Relaxed surfaces of PdHf15Zn16O48 (R3)

Miller indices refer to the conventional cell with roughly a = 10.6 Å, c = 28.6 Å. A slab's termination, or an adsorbate's site, needn't be the most stable one. Unless it was free, the lattice is the bulk crystal's, which may come from another functional.

A (01-12) slab (30 Hf, 96 O, 2 Pd and 32 Zn atoms), relaxed in r2SCAN with the first 64 atoms held:
160
Lattice="10.552 0 0 0 11.3059 0 0 0 28.9859" pbc="T T F"
Zn 7.923 0.912 11.64
Zn 2.647 0.896 11.666
Zn 0.004 3.765 11.665
Zn 5.276 3.764 11.675
Zn 2.683 6.616 11.697
Zn 7.887 6.599 11.724
Zn 5.253 9.309 11.662
Zn 0 9.397 11.662
O 8.95 5.183 12.648
O 4.257 2.366 12.659
O 9.531 2.366 12.654
O 3.691 5.216 12.696
O 4.254 7.938 12.663
O 9.521 8.018 12.666
O 3.67 10.817 12.654
O 8.925 10.842 12.665
Hf 5.279 0.73 13.346
Hf 7.923 3.563 13.341
Pd 5.276 6.3 13.297
Hf 0.005 6.386 13.348
Hf 7.883 9.212 13.346
Hf 0 0.731 13.35
Hf 2.643 3.551 13.361
Hf 2.649 9.194 13.374
O 7.013 7.27 13.707
O 1.781 1.656 13.764
O 7.038 1.686 13.78
O 0.867 4.485 13.768
O 6.136 4.54 13.754
O 1.766 7.315 13.788
O 0.871 10.137 13.768
O 6.131 10.141 13.772
O 8.672 3.539 15.247
O 4.56 6.317 15.198
O 9.782 6.355 15.25
O 8.656 9.162 15.242
O 4.519 0.709 15.255
O 9.792 0.703 15.253
O 3.39 3.513 15.258
O 3.403 9.191 15.258
Zn 7.884 6.896 15.434
Zn 2.644 1.294 15.527
Zn 7.905 1.297 15.522
Zn 0 4.132 15.526
Zn 5.258 4.179 15.507
Zn 2.691 6.875 15.468
Zn 10.534 9.748 15.502
Zn 5.276 9.792 15.53
O 1.014 2.73 16.511
O 6.273 2.758 16.501
O 1.624 5.558 16.496
O 6.916 5.57 16.517
O 1.002 8.399 16.516
O 6.294 8.393 16.505
O 1.625 11.228 16.536
O 6.893 11.213 16.509
Hf 5.276 1.114 17.211
Hf 10.538 1.097 17.198
Hf 2.638 3.919 17.204
Hf 7.909 3.924 17.197
Hf 0 6.758 17.205
Hf 5.296 6.761 17.179
Hf 2.633 9.573 17.197
Hf 7.915 9.57 17.202
O 3.326 2.589 7.665
O 8.616 2.611 7.667
O 4.572 5.422 7.669
O 9.835 5.434 7.684
O 3.327 8.241 7.666
O 8.613 8.245 7.674
O 4.584 11.062 7.673
O 9.852 11.075 7.665
Zn 2.913 0.71 7.931
Zn 8.18 0.728 7.933
Zn 5.001 3.53 7.933
Zn 2.879 6.363 7.932
Zn 5.008 9.184 7.936
Zn 10.284 9.198 7.933
Zn 10.294 3.56 7.952
Zn 8.163 6.377 7.967
O 0.876 2.197 8.81
O 6.161 2.191 8.795
O 1.735 5.01 8.785
O 0.875 7.849 8.806
O 6.16 7.838 8.795
O 1.757 10.672 8.792
O 7.039 10.679 8.805
O 7.024 5.033 8.853
Hf 0.049 0.445 9.463
Hf 5.324 0.44 9.478
Hf 2.589 3.269 9.469
Hf 7.87 3.273 9.472
Hf 0.034 6.111 9.492
Hf 5.295 6.09 9.454
Hf 2.586 8.926 9.466
Hf 7.867 8.93 9.471
O 3.53 1.36 9.995
O 8.816 1.369 9.983
O 4.376 4.189 9.997
O 9.66 4.194 9.993
O 3.52 7.014 9.977
O 8.796 7.016 10.023
O 4.383 9.832 10
O 9.658 9.844 9.993
O 0.766 0.341 11.43
O 6.047 0.368 11.432
O 1.885 3.203 11.439
O 7.148 3.176 11.431
O 0.794 6.012 11.437
O 1.888 8.818 11.44
O 7.14 8.846 11.422
O 6.009 6.019 11.471
O 8.793 2.086 17.699
O 4.379 4.907 17.682
O 9.655 4.893 17.704
O 3.552 7.707 17.668
O 8.82 7.714 17.707
O 4.385 10.546 17.69
O 9.619 10.539 17.713
O 3.556 2.09 17.815
O 0.823 1.041 19.012
O 6.189 1.228 19.107
O 1.772 4.099 19.089
O 7.039 4.06 19.121
O 0.897 6.859 19.115
O 6.179 6.866 19.101
O 1.82 9.606 19.115
O 7.022 9.685 19.118
Zn 10.384 4.239 19.383
Zn 5.073 4.328 19.41
Zn 2.849 7.167 19.399
Zn 5.067 10.009 19.436
Zn 8.172 1.559 19.466
Zn 8.145 7.197 19.451
Zn 10.447 10.274 19.531
Zn 2.627 1.493 19.578
O 3.796 0.137 20.497
O 9.422 3.009 20.496
O 3.79 5.794 20.455
O 9.059 5.823 20.527
O 4.146 8.607 20.488
O 9.442 8.653 20.494
O 8.993 0.171 20.558
O 4.215 3.038 20.599
Hf 5.489 1.396 20.941
Hf 5.489 7.029 20.943
Hf 2.433 4.177 20.954
Hf 7.73 4.22 20.97
Hf 0.217 7.051 20.955
Hf 2.437 9.866 20.97
Hf 7.723 9.868 20.958
Pd 0.012 1.381 21.099
O 1.704 2.398 21.337
O 0.968 11.015 21.481
O 6.937 2.534 21.636
O 6.911 8.189 21.644
O 6.269 11.01 21.639
O 1.037 5.363 21.659
O 6.3 5.376 21.669
O 1.628 8.204 21.697

A (01-12) slab (30 Hf, 96 O, 2 Pd and 32 Zn atoms), relaxed in r2SCAN with the first 63 atoms held:
160
Lattice="10.552 0 0 0 11.3059 0 0 0 28.9533" pbc="T T F"
Zn 7.967 0.493 11.574
Zn 0 3.41 11.636
Zn 5.258 3.366 11.608
Zn 2.629 6.222 11.628
Zn 7.92 6.218 11.634
Zn 5.276 9.056 11.632
Zn 10.534 9.104 11.613
O 1.018 2.011 12.611
O 6.278 2.017 12.622
O 1.617 4.831 12.616
O 6.901 4.847 12.643
O 0.997 7.682 12.607
O 6.29 7.654 12.618
O 1.64 10.494 12.623
O 6.9 10.482 12.602
Hf 0.02 0.379 13.285
Hf 5.276 0.376 13.311
Hf 2.639 3.188 13.308
Hf 7.909 3.191 13.303
Hf 0 6.038 13.318
Hf 5.263 6.021 13.304
Hf 2.633 8.848 13.303
Hf 7.914 8.843 13.311
O 3.506 1.301 13.742
O 8.778 1.281 13.692
O 4.415 4.121 13.72
O 9.692 4.124 13.72
O 3.487 6.943 13.702
O 4.422 9.764 13.725
O 9.692 9.784 13.71
O 8.768 6.948 13.755
O 0.756 0.349 15.198
O 6.044 0.365 15.205
O 1.889 3.202 15.213
O 7.157 3.17 15.207
O 0.787 6.017 15.21
O 6.001 6.019 15.245
O 1.892 8.821 15.215
O 7.146 8.846 15.2
Zn 7.923 0.912 15.444
Zn 2.647 0.896 15.47
Zn 0.004 3.765 15.469
Zn 5.276 3.764 15.479
Zn 2.683 6.616 15.501
Zn 7.887 6.599 15.528
Zn 5.253 9.309 15.467
Zn 0 9.397 15.466
O 4.257 2.366 16.464
O 9.531 2.366 16.459
O 3.691 5.216 16.501
O 8.95 5.183 16.453
O 4.254 7.938 16.468
O 9.521 8.018 16.47
O 3.67 10.817 16.458
O 8.925 10.842 16.47
Hf 5.279 0.73 17.15
Hf 7.923 3.563 17.146
Pd 5.276 6.3 17.101
Hf 0 0.731 17.154
Hf 2.643 3.551 17.165
Hf 0.005 6.386 17.153
Hf 2.649 9.194 17.179
Hf 7.883 9.212 17.15
O 1.951 2.253 7.63
O 7.25 2.264 7.648
O 0.667 5.011 7.645
O 5.953 5.064 7.632
O 1.921 7.916 7.618
O 7.265 7.885 7.632
O 0.632 10.787 7.632
O 6.092 10.744 7.652
Zn 0.225 3.086 7.946
Zn 5.562 3.17 7.881
Zn 2.311 6.01 7.854
Zn 7.654 5.985 7.887
Zn 0.226 8.859 7.936
Zn 5.602 8.857 7.87
Zn 2.336 0.381 7.966
Zn 7.806 0.403 7.95
O 9.609 1.668 8.742
O 3.531 10.33 8.743
O 4.397 1.849 8.782
O 8.792 4.638 8.791
O 3.49 4.699 8.781
O 4.421 7.519 8.755
O 9.682 7.47 8.803
O 8.898 10.288 8.808
Hf 5.274 0.088 9.391
Hf 2.684 2.95 9.405
Hf 5.234 5.741 9.411
Hf 10.509 5.716 9.428
Hf 2.722 8.547 9.378
Hf 7.958 8.534 9.437
Pd 10.541 11.28 9.427
Hf 7.949 2.904 9.464
O 1.69 0.974 9.918
O 0.897 9.54 9.937
O 7.019 1.01 9.985
O 0.877 3.803 9.959
O 6.178 3.837 9.973
O 1.735 6.684 9.958
O 7.02 6.653 9.968
O 6.189 9.482 9.963
O 3.381 2.792 11.387
O 8.684 2.818 11.415
O 4.509 5.639 11.402
O 9.793 5.633 11.417
O 8.68 8.448 11.416
O 3.39 8.482 11.392
O 4.522 11.282 11.394
O 9.829 11.293 11.383
Zn 2.636 0.464 11.487
O 1.723 1.728 17.694
O 6.997 1.721 17.697
O 0.921 4.547 17.692
O 6.24 4.584 17.685
O 1.692 7.38 17.713
O 6.885 7.421 17.727
O 0.935 10.202 17.716
O 6.156 10.162 17.691
Zn 5.39 8.738 18.832
O 8.794 9.337 19.049
O 4.381 0.862 19.061
O 9.675 0.873 19.076
O 3.544 3.725 19.095
O 8.818 3.678 19.1
O 9.612 6.507 19.081
O 3.519 9.285 19.077
O 4.347 6.606 19.264
Zn 7.637 6.656 19.345
Zn 2.451 1.113 19.39
Zn 7.712 1.139 19.398
Zn 0.221 3.959 19.409
Zn 5.492 3.998 19.365
Zn 2.414 6.73 19.389
Zn 0.209 9.608 19.447
O 6.427 2.614 20.441
O 6.437 8.189 20.429
O 1.172 2.575 20.475
O 1.438 5.39 20.469
O 6.723 5.375 20.521
O 1.172 8.225 20.507
O 1.526 11.067 20.471
O 6.885 11.193 20.642
Hf 5.103 0.961 20.892
Hf 10.359 0.993 20.923
Hf 2.859 3.832 20.947
Hf 8.121 3.815 20.944
Hf 10.298 6.695 20.93
Hf 2.903 9.493 20.947
Hf 8.056 9.499 20.868
Hf 5.051 6.662 21.076
O 9.603 10.583 21.511
O 3.727 2.203 21.601
O 8.92 7.869 21.648
O 8.971 2.174 21.656
O 9.489 5.036 21.65
O 4.208 10.721 21.699
O 4.167 5.039 21.763
O 3.729 7.92 21.794

A (10-14) slab (30 Hf, 96 O, 2 Pd and 32 Zn atoms), relaxed in r2SCAN with the first 71 atoms held:
160
Lattice="10.552 0 0 0 15.465 0 0 0 26.1757" pbc="T T F"
O 6.143 1.304 11.042
O 9.692 5.158 11.03
O 0.871 9.036 11.043
O 6.131 9.041 11.039
O 4.416 12.9 11.038
O 9.691 12.899 11.04
O 4.422 5.171 11.051
Zn 10.534 3.006 11.51
Zn 5.276 3.021 11.559
Zn 0 6.87 11.581
Zn 10.534 10.726 11.593
Zn 5.276 10.758 11.552
Zn 0 14.617 11.562
Zn 5.28 14.607 11.56
Zn 5.253 6.862 11.668
Hf 2.647 0.792 11.919
Hf 7.919 0.811 11.934
Hf 2.633 4.665 11.924
Hf 7.914 4.672 11.929
Hf 7.883 8.529 11.923
Hf 2.649 8.556 11.944
Hf 2.633 12.397 11.927
Hf 7.915 12.401 11.931
O 3.396 2.687 12.123
O 8.666 2.696 12.149
O 1.892 6.566 12.13
O 7.146 6.553 12.105
O 3.403 10.431 12.125
O 1.881 14.291 12.128
O 7.165 14.3 12.096
O 8.656 10.412 12.152
O 9.532 0.001 13.047
O 0.997 3.862 13.019
O 6.29 3.87 13.048
O 9.521 7.74 13.048
O 1.002 11.608 13.032
O 6.294 11.597 13.037
O 4.255 15.461 13.047
O 4.254 7.729 13.128
O 1.762 1.052 13.83
O 7.057 1.033 13.858
O 3.487 4.882 13.858
O 8.768 4.936 13.858
O 7.013 8.706 13.891
O 1.766 8.79 13.854
O 3.502 12.604 13.866
O 8.782 12.656 13.851
Zn 2.629 2.75 14.38
Zn 7.92 2.755 14.384
Zn 2.683 6.643 14.352
Zn 7.887 6.668 14.372
Zn 7.884 10.39 14.426
Zn 2.647 14.314 14.398
Zn 7.923 14.338 14.417
Zn 2.691 10.421 14.45
Hf 0.003 0.53 14.74
Hf 5.276 0.534 14.74
Hf 0 4.414 14.722
Hf 5.263 4.399 14.738
Hf 0.005 8.265 14.738
Hf 0 12.14 14.731
Hf 5.296 12.114 14.725
Pd 5.276 8.206 14.818
O 4.516 2.426 14.946
O 9.795 2.429 14.941
O 0.787 6.297 14.922
O 6.001 6.332 14.923
O 9.782 10.155 14.947
O 0.768 14.024 14.92
O 6.032 14.016 14.935
O 4.56 10.1 14.981
O 9.444 0.437 7.63
O 6.807 2.038 8.148
O 1.691 1.282 8.181
O 8.841 5.148 8.172
O 3.568 5.771 8.194
O 1.724 9.073 8.214
O 7.047 9.587 8.207
O 8.747 12.9 8.238
O 3.541 13.487 8.245
Zn 8.131 14.822 8.455
Zn 8.09 3.278 8.606
Zn 2.528 15.018 8.645
Zn 2.583 7.277 8.68
Zn 7.927 11.164 8.693
O 6.152 14.601 8.898
O 6.002 6.857 9.021
O 4.545 10.748 8.953
O 0.655 6.76 9.081
Zn 2.655 10.501 9.069
O 9.871 10.624 9.144
Pd 10.516 0.913 9.155
Hf 5.508 1.107 9.171
O 9.942 2.865 9.2
O 4.421 2.962 9.213
Hf 10.515 4.862 9.228
Hf 4.994 4.956 9.161
Zn 7.867 6.449 9.165
Hf 5.551 8.874 9.15
Hf 10.433 12.684 9.231
Hf 5.075 12.795 9.151
Zn 2.487 2.575 9.281
Hf 0.035 8.772 9.256
O 0.685 14.507 9.277
O 1.718 4.166 10.106
O 6.944 4.403 10.077
O 8.885 7.878 10.136
O 3.642 8.234 10.113
O 1.641 11.796 10.114
O 3.724 0.346 10.153
O 6.81 11.918 10.204
O 8.95 0.249 10.259
O 1.01 1.431 10.911
O 1.62 3.598 15.743
O 7.002 3.725 15.747
O 3.663 7.574 15.698
O 8.867 7.56 15.74
O 1.658 11.404 15.716
O 7.042 11.509 15.731
O 3.605 15.262 15.737
O 8.822 15.346 15.773
O 6.167 8.681 16.54
O 6.097 0.977 16.618
O 9.705 4.751 16.631
O 0.972 8.335 16.615
O 4.365 12.185 16.615
O 9.702 12.601 16.596
O 4.378 4.442 16.666
O 0.741 0.484 16.827
Zn 0.32 14.006 17.091
Zn 5.217 10.279 17.283
Hf 7.732 0.267 17.354
Zn 0.116 6.354 17.405
Hf 7.943 7.897 17.435
Zn 5.126 2.572 17.46
Hf 2.392 3.957 17.516
Hf 7.937 4.042 17.457
Hf 3 7.778 17.541
Hf 7.973 11.787 17.456
Hf 2.363 11.564 17.552
Hf 3.055 15.45 17.612
Zn 0.006 2.021 17.758
O 3.308 2.014 17.819
O 1.983 5.943 17.754
O 7.376 5.985 17.789
O 3.39 9.786 17.841
O 8.49 9.904 17.793
O 8.619 2.011 17.91
O 2.033 13.635 17.877
Zn 10.472 9.357 18.049
O 7.576 13.884 18
Zn 5.432 5.504 18.115
Zn 5.43 13.215 18.115
O 6.245 11.522 18.439
O 6.264 3.691 18.516
O 4.441 7.011 18.531
O 9.634 7.596 18.461
O 0.871 10.887 18.515
O 4.575 14.794 18.525
O 0.952 3.319 18.615

A (11-20) slab (30 Hf, 96 O, 2 Pd and 32 Zn atoms), relaxed in r2SCAN with the first 64 atoms held:
160
Lattice="11.3059 0 0 1.4575 15.3962 0 0 0 24.9537" pbc="T T F"
O 5.628 1.904 10.399
O 11.279 1.901 10.389
O 6.317 9.547 10.444
O 12.015 9.604 10.402
Zn 3.366 2.153 11.141
Hf 6.021 3.849 11.146
Zn 9.309 6.011 11.136
Zn 4.179 9.856 11.141
Hf 0.004 -0.001 11.164
Hf 5.655 0.001 11.159
Zn 9.056 2.177 11.159
Hf 0.376 3.856 11.159
Zn 3.764 6.024 11.159
Pd 6.3 7.646 11.159
Hf 0.73 7.695 11.163
Zn 9.792 9.879 11.159
Hf 6.761 11.528 11.179
Hf 1.114 11.561 11.159
Zn 4.473 13.709 11.159
Zn 10.147 13.712 11.163
O 11.671 5.75 11.927
O 6.019 5.79 11.884
O 6.731 13.441 11.915
O 12.399 13.453 11.946
O 3.755 0.419 12.031
O 9.409 0.419 12.026
O 4.54 8.103 12.019
O 10.141 8.121 12.014
O 2.017 3.167 12.162
O 7.654 3.163 12.173
O 2.758 10.85 12.156
O 8.393 10.854 12.178
O 10.482 3.147 12.783
O 4.847 3.188 12.784
O 5.57 10.866 12.799
O 11.213 10.859 12.776
O 0.934 0.439 12.925
O 6.58 0.415 12.94
O 1.686 8.129 12.921
O 7.27 8.056 12.896
O 8.846 5.745 13.03
O 3.17 5.752 13.04
O 9.584 13.456 13.049
O 3.897 13.458 13.051
Hf 2.812 0.025 13.808
Hf 8.475 0.012 13.802
Zn 6.218 2.178 13.803
Hf 3.191 3.848 13.793
Hf 8.843 3.856 13.797
Zn 0.912 5.989 13.806
Zn 6.599 6.073 13.77
Hf 3.563 7.691 13.806
Hf 9.212 7.695 13.767
Zn 6.896 9.783 13.767
Zn 1.297 9.871 13.788
Hf 3.924 11.546 13.792
Hf 9.57 11.551 13.799
Zn 1.692 13.744 13.842
Zn 7.277 13.713 13.806
Zn 0.493 2.119 13.85
O 8.438 1.909 14.55
O 9.162 9.591 14.54
O 2.809 1.909 14.562
O 3.539 9.596 14.555
O 4.652 3.128 7.515
O 10.347 3.2 7.536
O 11.072 10.856 7.549
O 5.433 10.886 7.56
O 0.861 0.299 7.778
O 6.523 0.291 7.786
O 3.262 5.793 7.846
O 1.545 7.915 7.809
O 7.191 7.99 7.783
O 8.721 5.789 7.899
O 3.804 13.48 7.853
O 9.444 13.469 7.861
Zn 5.713 1.89 8.355
Zn 11.371 1.908 8.353
Zn 6.395 9.573 8.429
Zn 12.081 9.562 8.378
Zn 0.929 6.115 8.548
Zn 1.755 13.807 8.504
Zn 7.404 13.781 8.517
Hf 3.277 3.927 8.583
Hf 8.917 3.915 8.595
Zn 6.655 6.108 8.577
Hf 3.366 7.656 8.616
Hf 3.996 11.613 8.597
Hf 9.649 11.605 8.6
Hf 4.113 15.373 8.61
Hf 9.764 15.363 8.623
Hf 8.95 7.696 8.663
O 2.812 1.916 9.225
O 8.495 1.908 9.225
O 3.537 9.611 9.19
O 9.194 9.626 9.238
O 6.885 4.307 9.341
O 1.252 4.368 9.327
O 1.98 12.045 9.366
O 7.629 12.01 9.375
O 10.785 7.037 9.536
O 5.935 14.727 9.485
O 11.584 14.714 9.496
O 5.197 7.053 9.564
O 2.411 7.044 10.239
O 3.16 14.775 10.244
O 4.108 4.276 10.344
O 7.977 7.079 10.272
O 10.498 11.979 10.349
O 8.813 14.767 10.257
O 9.757 4.283 10.354
O 4.843 11.965 10.352
O 1.264 4.251 14.615
O 6.93 4.309 14.59
O 1.993 11.954 14.586
O 7.669 11.996 14.609
O 5.245 7.062 14.731
O 10.906 7.073 14.696
O 5.972 14.774 14.713
O 11.656 14.797 14.757
O 3.046 14.714 15.412
O 2.387 7.024 15.467
O 8.028 7.039 15.459
O 8.777 14.732 15.485
O 4.074 4.331 15.587
O 9.713 4.308 15.614
O 4.781 12.042 15.618
O 10.433 11.994 15.614
O 5.647 1.91 15.74
O 11.181 1.902 15.719
O 6.366 9.601 15.688
O 12.052 9.604 15.721
Hf 6.103 3.903 16.344
Hf 11.865 7.664 16.329
Hf 1.146 11.612 16.327
Hf 6.809 11.608 16.346
Hf 6.94 15.353 16.341
Pd 12.58 15.372 16.331
Hf 0.427 3.884 16.371
Zn 3.865 6.093 16.443
Zn 9.493 6.101 16.438
Hf 6.202 7.675 16.355
Zn 4.513 13.811 16.447
Zn 10.264 13.82 16.433
Zn 8.759 2.044 16.537
Zn 2.824 1.818 16.613
Zn 3.616 9.631 16.602
Zn 9.242 9.576 16.576
O 12.251 13.533 17.011
O 5.886 5.773 17.102
O 11.562 5.759 17.078
O 6.68 13.468 17.094
O 3.667 0.235 17.166
O 9.427 0.363 17.154
O 4.421 8.027 17.183
O 10.08 7.985 17.165
O 1.829 3.126 17.425
O 7.57 3.2 17.363
O 8.177 10.807 17.43
O 2.557 10.905 17.416

A (10-11) slab (30 Hf, 96 O, 2 Pd and 32 Zn atoms), relaxed in r2SCAN with the first 80 atoms held:
160
Lattice="10.552 0 0 -5.276 9.9993 0 0 0 31.931" pbc="T T F"
O 1.762 4.55 11.846
O -0.86 9.52 11.843
O 7.057 4.519 11.858
O 4.422 9.519 11.868
Hf 0.003 3.606 12.304
Hf 5.276 3.61 12.307
Hf -2.638 8.612 12.312
Hf 2.633 8.609 12.303
O 3.649 2.32 12.789
O 8.945 2.296 12.801
O 0.997 7.329 12.757
O 6.29 7.32 12.785
Zn -0.023 0.57 13.329
Zn 5.276 0.626 13.261
Zn -2.632 5.646 13.262
Zn 2.629 5.644 13.256
O 1.87 0.069 13.516
O 7.168 0.065 13.544
O -0.757 5.063 13.539
O 4.516 5.057 13.542
O 0.855 2.725 14.035
O 6.147 2.719 14.036
O 3.487 7.7 14.024
O -1.784 7.745 14.055
Hf 2.607 1.804 14.478
Hf 7.925 1.814 14.51
Hf 0 6.827 14.476
Hf 5.263 6.805 14.48
O 4.245 0.519 14.963
O 9.53 0.465 15.024
O 1.617 5.516 14.957
O 6.901 5.547 14.962
Zn 5.258 3.806 15.442
Zn 0 3.856 15.426
Zn 2.683 8.877 15.424
Zn -2.665 8.887 15.454
O 3.38 3.232 15.727
O 8.679 3.262 15.715
O 0.787 8.271 15.7
O 6.001 8.299 15.721
O 1.737 0.843 16.204
O 7.042 0.934 16.221
O -0.86 5.916 16.206
O 4.415 5.914 16.208
Hf 5.281 0.002 16.656
Hf 2.639 5.001 16.664
Hf 7.909 4.999 16.658
Pd 5.276 9.907 16.689
O 1.018 3.713 17.125
O 6.278 3.725 17.127
O -1.602 8.695 17.135
O 3.691 8.753 17.14
Zn 2.608 1.934 17.594
Zn 7.967 1.946 17.632
Zn 0.004 7.033 17.599
Zn 5.276 7.04 17.606
O -0.715 1.382 17.89
O 4.506 1.447 17.893
O -3.395 6.451 17.89
O 1.889 6.477 17.869
O -4.416 9.136 18.336
O -1.774 4.079 18.377
O 3.506 4.131 18.394
O 0.867 9.111 18.387
Hf 0.02 3.19 18.812
Hf 5.276 3.209 18.831
Hf -2.629 8.195 18.824
Hf 2.643 8.202 18.846
O 1.64 1.921 19.306
O 6.9 1.897 19.301
O -1.021 6.901 19.308
O 4.257 6.906 19.311
Zn -0.018 0.256 19.732
Zn 5.276 0.24 19.78
Zn -2.629 5.193 19.779
Zn 2.647 5.203 19.809
O 6.044 4.659 20.048
O 0.756 4.644 20.055
O -1.88 9.646 20.059
O 3.39 9.639 20.086
O -3.889 7.827 7.324
O 4.129 2.81 7.397
O -1.086 2.954 7.495
O 1.599 8.005 7.467
Pd 0.041 7.257 8.123
Hf 2.523 2.238 8.242
Hf 7.876 2.306 8.316
Hf 5.141 7.258 8.279
O 1.251 0.671 8.413
O 3.875 5.684 8.403
O 6.533 0.772 8.462
O -1.442 5.927 8.585
Zn -2.927 8.901 8.573
Zn 4.962 3.962 8.678
Zn -0.302 4.235 8.716
Zn 2.35 9.089 8.832
O -1.054 8.87 8.945
O 1.641 3.833 8.987
O 6.907 3.889 8.988
O 4.284 8.877 9.029
O 0.931 6.422 9.72
O 3.511 1.504 9.782
O 8.816 1.482 9.834
O 6.147 6.526 9.798
Hf 5.225 0.384 10.038
Hf 2.648 5.414 10.048
Hf 0.054 0.431 10.078
Hf -2.64 5.478 10.097
O -1.129 4.087 10.634
O 4.172 4.067 10.609
O -3.746 9.075 10.614
O 1.502 9.079 10.634
Zn -0.007 7.439 11.101
Zn 2.628 2.521 11.213
Zn 5.245 7.543 11.227
O 0.773 1.918 11.259
O 6.003 1.881 11.28
Zn 7.87 2.492 11.255
O 3.388 6.901 11.258
O -1.879 6.882 11.362
O -0.848 2.279 20.621
O -3.492 7.312 20.632
O 1.802 7.28 20.637
O 4.438 2.283 20.653
Hf 2.67 1.327 20.982
Hf 7.945 1.333 20.988
Hf 0.037 6.331 20.981
Hf 5.316 6.338 20.98
O 0.979 0.116 21.385
O 6.267 0.111 21.425
O -1.642 5.115 21.422
O 3.649 5.105 21.439
O 1.789 2.824 22.189
O 7.064 2.828 22.191
O -0.847 7.818 22.185
O 4.419 7.817 22.191
Zn -0.083 2.62 22.647
Zn 5.189 2.623 22.64
Zn -2.719 7.635 22.642
Zn 2.551 7.619 22.66
O 3.477 0.461 22.806
O 8.762 0.483 22.808
O 0.86 5.483 22.801
O 6.135 5.488 22.801
Hf 2.694 4.614 23.041
Hf 7.967 4.622 23.032
Hf 0.047 9.615 23.031
Hf 5.323 9.616 22.999
O 3.79 3.147 23.911
O -1.484 3.157 23.904
O -4.122 8.166 23.891
O 1.151 8.158 23.91
Zn 2.499 1.708 23.953
Zn 7.774 1.719 23.958
Zn -0.135 6.715 23.956
Zn 5.144 6.721 23.954
O 0.71 1.16 24.071
O 5.986 1.167 24.086
O -1.92 6.166 24.093
O 3.359 6.162 24.1
